Relaxed crystal structures

Zr2AsN2 (P-3m1), relaxed in r2SCAN:
{"group": "P-3m1", "cell": {"a": 3.587, "c": 6.997}, "sites": [["As", "1a", 0, 0, 0], ["Zr", "2d", "1/3", "2/3", 0.3098], ["N", "2d", "1/3", "2/3", 0.6268]]}

Zr2SbN2 (P-3m1), relaxed in r2SCAN:
{"group": "P-3m1", "cell": {"a": 3.616, "c": 7.469}, "sites": [["Sb", "1a", 0, 0, 0], ["Zr", "2d", "1/3", "2/3", 0.3244], ["N", "2d", "1/3", "2/3", 0.6208]]}

Zr2SbN2 (P-3m1), relaxed in PBEsol:
{"group": "P-3m1", "cell": {"a": 3.592, "c": 7.4}, "sites": [["Sb", "1a", 0, 0, 0], ["Zr", "2d", "1/3", "2/3", 0.3251], ["N", "2d", "1/3", "2/3", 0.6218]]}

Zr2AsN2 (C2/c), relaxed in r2SCAN:
{"group": "C2/c", "cell": {"a": 14.269, "b": 7.237, "c": 6.179, "beta": 92.32}, "sites": [["Zr", "8f", 0.092, 0.1244, 0.0929], ["Zr", "8f", 0.0945, 0.3759, 0.5961], ["As", "8f", 0.2478, 0.1491, 0.8216], ["N", "8f", 0.0612, 0.3769, 0.922], ["N", "8f", 0.0639, 0.1273, 0.4261]]}

Zr4N5Te (P-3m1), relaxed in PBEsol:
{"group": "P-3m1", "cell": {"a": 3.538, "c": 13.251}, "sites": [["Te", "1a", 0, 0, 0], ["N", "1b", 0, 0, 0.5], ["Zr", "2d", "1/3", "2/3", 0.1931], ["Zr", "2d", "1/3", "2/3", 0.6046], ["N", "2d", "1/3", "2/3", 0.3488], ["N", "2d", "1/3", "2/3", 0.7853]]}

Zr4N5Te (P-3m1), relaxed in r2SCAN:
{"group": "P-3m1", "cell": {"a": 3.549, "c": 13.658}, "sites": [["Te", "1a", 0, 0, 0], ["N", "1b", 0, 0, 0.5], ["Zr", "2d", "1/3", "2/3", 0.1982], ["Zr", "2d", "1/3", "2/3", 0.603], ["N", "2d", "1/3", "2/3", 0.3495], ["N", "2d", "1/3", "2/3", 0.7843]]}

Zr6N7Te2 (P-3m1), relaxed in r2SCAN:
{"group": "P-3m1", "cell": {"a": 3.597, "c": 20.741}, "sites": [["Te", "2c", 0, 0, 0.1756], ["N", "1b", 0, 0, 0.5], ["Zr", "2d", "1/3", "2/3", 0.0639], ["Zr", "2d", "1/3", "2/3", 0.3048], ["Zr", "2d", "1/3", "2/3", 0.567], ["N", "2d", "1/3", "2/3", 0.957], ["N", "2d", "1/3", "2/3", 0.4029], ["N", "2d", "1/3", "2/3", 0.6843]]}

Zr10N12Te3 (P-3m1), relaxed in r2SCAN:
{"group": "P-3m1", "cell": {"a": 3.577, "c": 34.454}, "sites": [["Te", "2c", 0, 0, 0.1064], ["Te", "1b", 0, 0, 0.5], ["N", "2c", 0, 0, 0.3046], ["Zr", "2d", "1/3", "2/3", 0.0387], ["Zr", "2d", "1/3", "2/3", 0.1868], ["Zr", "2d", "1/3", "2/3", 0.7349], ["Zr", "2d", "1/3", "2/3", 0.3463], ["Zr", "2d", "1/3", "2/3", 0.5761], ["N", "2d", "1/3", "2/3", 0.974], ["N", "2d", "1/3", "2/3", 0.808], ["N", "2d", "1/3", "2/3", 0.2458], ["N", "2d", "1/3", "2/3", 0.6362], ["N", "2d", "1/3", "2/3", 0.4159]]}
